Relaxed surfaces of NaBi2Ta9 (P4/mmm)

Miller indices refer to the conventional cell with roughly a = 3.4 Å, c = 21.3 Å. A slab's termination, or an adsorbate's site, needn't be the most stable one. Unless it was free, the lattice is the bulk crystal's, which may come from another functional.

A (001) slab (2 Bi, 1 Na and 9 Ta atoms), relaxed in r2SCAN with the first 7 atoms held:
12
Lattice="3.4371 0 0 0 3.4371 0 0 0 33.1483" pbc="T T F"
Ta 0 0 12.241
Ta 1.719 1.719 13.824
Ta 0 0 15.395
Ta 1.719 1.719 16.966
Ta 0 0 18.548
Ta 1.719 1.719 20.124
Ta 0 0 21.568
Bi 1.719 1.719 7.428
Ta 0 0 9.216
Ta 1.719 1.719 10.658
Bi 1.719 1.719 23.324
Na 0 0 25.599
